Relaxed crystal structures

CsBiF4 (R-3m), relaxed in r2SCAN:
{"group": "R-3m", "cell": {"a": 4.195, "c": 23.394}, "sites": [["Bi", "3a", 0, 0, 0], ["Cs", "3b", 0, 0, 0.5], ["F", "6c", 0, 0, 0.0955], ["F", "6c", 0, 0, 0.3519]]}

CsBi2F7 (R-3m), relaxed in r2SCAN:
{"group": "R-3m", "cell": {"a": 4.159, "c": 37.063}, "sites": [["Cs", "3b", 0, 0, 0.5], ["Bi", "6c", 0, 0, 0.0617], ["F", "3a", 0, 0, 0], ["F", "6c", 0, 0, 0.1213], ["F", "6c", 0, 0, 0.4087], ["F", "6c", 0, 0, 0.7187]]}

CsBi2F7 (Cc), no spin, relaxed in r2SCAN:
{"group": "Cc", "cell": {"a": 7.862, "b": 13.422, "c": 7.129, "beta": 106.65}, "sites": [["Cs", "4a", 0, 0.0798, 0.25], ["Bi", "4a", 0.0635, 0.436, 0.1813], ["Bi", "4a", 0.013, 0.7421, 0.2503], ["F", "4a", 0.0275, 0.2799, 0.1078], ["F", "4a", 0.0856, 0.6143, 0.0809], ["F", "4a", 0.1365, 0.8611, 0.1512], ["F", "4a", 0.8104, 0.2478, 0.4553], ["F", "4a", 0.882, 0.5627, 0.3761], ["F", "4a", 0.8385, 0.8708, 0.3267], ["F", "4a", 0.2212, 0.4501, -0.0196]]}

CsBi2F7 (Fd-3m), no spin, relaxed in r2SCAN:
{"group": "Fd-3m", "origin": 2, "cell": {"a": 11.466}, "sites": [["Cs", "8b", 0.375, 0.375, 0.375], ["Bi", "16c", 0, 0, 0], ["F", "48f", 0.3514, 0.125, 0.125], ["F", "8a", 0.125, 0.125, 0.125]]}

CsLuBiF7 (Imma), relaxed in r2SCAN:
{"group": "Imma", "cell": {"a": 7.745, "b": 8.081, "c": 11.186}, "sites": [["Cs", "4e", 0, 0.25, 0.617], ["Bi", "4a", 0, 0, 0], ["Lu", "4c", 0.25, 0.25, 0.25], ["F", "4e", 0, 0.25, 0.1278], ["F", "4e", 0, 0.25, 0.3448], ["F", "4e", 0, 0.25, 0.8945], ["F", "16j", 0.2345, 0.465, 0.1278]]}

CsLuBiF7 (P1), no spin, relaxed in r2SCAN:
{"group": "P1", "cell": {"a": 7.897, "b": 8.019, "c": 7.812, "alpha": 59.36, "beta": 62.31, "gamma": 90.83}, "sites": [["Cs", "1a", 0.383, 0.633, 0.234], ["Cs", "1a", 0.6325, 0.3371, 0.7641], ["Bi", "1a", -0.0418, -0.0539, 0.0509], ["Bi", "1a", -0.0422, 0.4474, 0.0408], ["Lu", "1a", -0.0365, -0.0433, 0.54], ["Lu", "1a", 0.4317, -0.0568, 0.5541], ["F", "1a", 0.0052, 0.2853, 0.3894], ["F", "1a", -0.0163, 0.777, 0.3793], ["F", "1a", 0.6276, 0.2587, 0.2969], ["F", "1a", 0.6411, 0.9085, 0.2805], ["F", "1a", 0.6585, 0.8927, 0.6312], ["F", "1a", -0.0205, 0.3232, 0.8352], ["F", "1a", 1.031, 0.1433, 0.1693], ["F", "1a", 0.8154, 0.6206, 0.8423], ["F", "1a", 0.8027, -0.0256, 0.8502], ["F", "1a", 0.3174, 0.611, 0.7571], ["F", "1a", 0.3335, 0.006, 0.8199], ["F", "1a", 0.3006, 0.0353, 0.3355], ["F", "1a", 0.8075, 0.6168, 0.234], ["F", "1a", 0.1003, 0.849, 0.7675]]}

CsBi2F7 (C2/m), relaxed in r2SCAN:
{"group": "C2/m", "cell": {"a": 11.809, "b": 7.212, "c": 4.585, "beta": 93.4}, "sites": [["Cs", "2a", 0, 0, 0], ["Bi", "4i", 0.3071, 0, 0.546], ["F", "2d", 0, 0.5, 0.5], ["F", "4i", 0.2778, 0, 0.082], ["F", "8j", 0.1474, 0.1882, 0.5226]]}

CsLuBiF7 (Cmcm), relaxed in r2SCAN:
{"group": "Cmcm", "cell": {"a": 7.082, "b": 11.629, "c": 8.861}, "sites": [["Cs", "4a", 0, 0, 0], ["Bi", "4c", 0, 0.3096, 0.25], ["Lu", "4c", 0, 0.6941, 0.25], ["F", "4c", 0, 0.5079, 0.25], ["F", "8g", 0.1972, 0.1474, 0.25], ["F", "8g", 0.1802, 0.8511, 0.25], ["F", "8f", 0, 0.2954, 0.508]]}

CsPbBiF6 (P3m1), relaxed in r2SCAN:
{"group": "P3m1", "cell": {"a": 4.196, "c": 11.367}, "sites": [["Cs", "1a", 0, 0, 0], ["Bi", "1b", "1/3", "2/3", 0.3492], ["Pb", "1c", "2/3", "1/3", 0.6675], ["F", "1b", "1/3", "2/3", 0.1577], ["F", "1a", 0, 0, 0.3134], ["F", "1c", "2/3", "1/3", 0.3865], ["F", "1b", "1/3", "2/3", 0.5524], ["F", "1a", 0, 0, 0.7109], ["F", "1c", "2/3", "1/3", 0.864]]}

CsPbBiF6 (P-1), no spin, relaxed in r2SCAN:
{"group": "P-1", "cell": {"a": 7.344, "b": 4.215, "c": 11.175, "alpha": 90.22, "beta": 90.67, "gamma": 90.38}, "sites": [["Cs", "1a", 0, 0, 0], ["Cs", "1e", 0.5, 0.5, 0], ["Bi", "2i", 0.3378, 0.0297, 0.3465], ["Pb", "2i", 0.8396, 0.493, 0.341], ["F", "2i", 0.3357, 0.001, 0.1541], ["F", "2i", 0.8331, 0.4989, 0.1416], ["F", "2i", 0.0287, -0.0082, 0.3038], ["F", "2i", 0.4985, 0.4672, 0.2934], ["F", "2i", 0.658, 0.9857, 0.4219], ["F", "2i", 0.1964, 0.4787, 0.4081]]}

CsPbBiF6 (P-1), relaxed in r2SCAN:
{"group": "P-1", "cell": {"a": 7.344, "b": 4.215, "c": 11.174, "alpha": 90.22, "beta": 90.67, "gamma": 90.37}, "sites": [["Cs", "1a", 0, 0, 0], ["Cs", "1e", 0.5, 0.5, 0], ["Bi", "2i", 0.3378, 0.0297, 0.3465], ["Pb", "2i", 0.8396, 0.493, 0.3411], ["F", "2i", 0.3357, 0.001, 0.1541], ["F", "2i", 0.8331, 0.4989, 0.1416], ["F", "2i", 0.0287, -0.0082, 0.3038], ["F", "2i", 0.4985, 0.4672, 0.2934], ["F", "2i", 0.658, 0.9857, 0.4219], ["F", "2i", 0.1964, 0.4787, 0.4081]]}

CsPbBiF6 (P3m1), relaxed in PBE0:
{"group": "P3m1", "cell": {"a": 4.213, "c": 11.442}, "sites": [["Cs", "1a", 0, 0, 0], ["Bi", "1b", "1/3", "2/3", 0.3482], ["Pb", "1c", "2/3", "1/3", 0.6684], ["F", "1b", "1/3", "2/3", 0.158], ["F", "1a", 0, 0, 0.3148], ["F", "1c", "2/3", "1/3", 0.3836], ["F", "1b", "1/3", "2/3", 0.5495], ["F", "1a", 0, 0, 0.7092], ["F", "1c", "2/3", "1/3", 0.8638]]}

CsPbBiF6 (Ima2), relaxed in r2SCAN:
{"group": "Ima2", "cell": {"a": 8.898, "b": 12.391, "c": 7.877}, "sites": [["Cs", "4b", 0.25, 0.5921, 0.03], ["Bi", "4a", 0, 0, -0.0258], ["Pb", "4b", 0.25, 0.2695, 0.244], ["F", "4b", 0.25, 0.3634, 0.9758], ["F", "4b", 0.25, 0.972, 0.9268], ["F", "8c", 0.4249, 0.1588, 0.1117], ["F", "8c", 0.4944, 0.1084, 0.7628]]}

CsPbBiF6 (Cmcm), relaxed in r2SCAN:
{"group": "Cmcm", "cell": {"a": 5.852, "b": 19.73, "c": 5.854}, "sites": [["Cs", "4c", 0, 0.2499, 0.25], ["Pb", "4c", 0, 0.5753, 0.25], ["Bi", "4c", 0, 0.9188, 0.25], ["F", "8e", 0.2457, 0, 0], ["F", "16h", 0.2314, 0.1407, 0.5191]]}

CsPbBiF6 (C2/m), relaxed in r2SCAN:
{"group": "C2/m", "cell": {"a": 20.318, "b": 4.111, "c": 8.244, "beta": 101.76}, "sites": [["Cs", "4i", -0.0014, 0, 0.2433], ["Bi", "4i", 0.3262, 0, 0.9095], ["Pb", "4i", 0.3314, 0, 0.4178], ["F", "4i", 0.8815, 0, 0.9373], ["F", "4i", 0.8972, 0, 0.4515], ["F", "4i", 0.3908, 0, 0.167], ["F", "4i", 0.3932, 0, 0.7268], ["F", "4i", 0.2501, 0, 0.1167], ["F", "4i", 0.2541, 0, 0.6377]]}
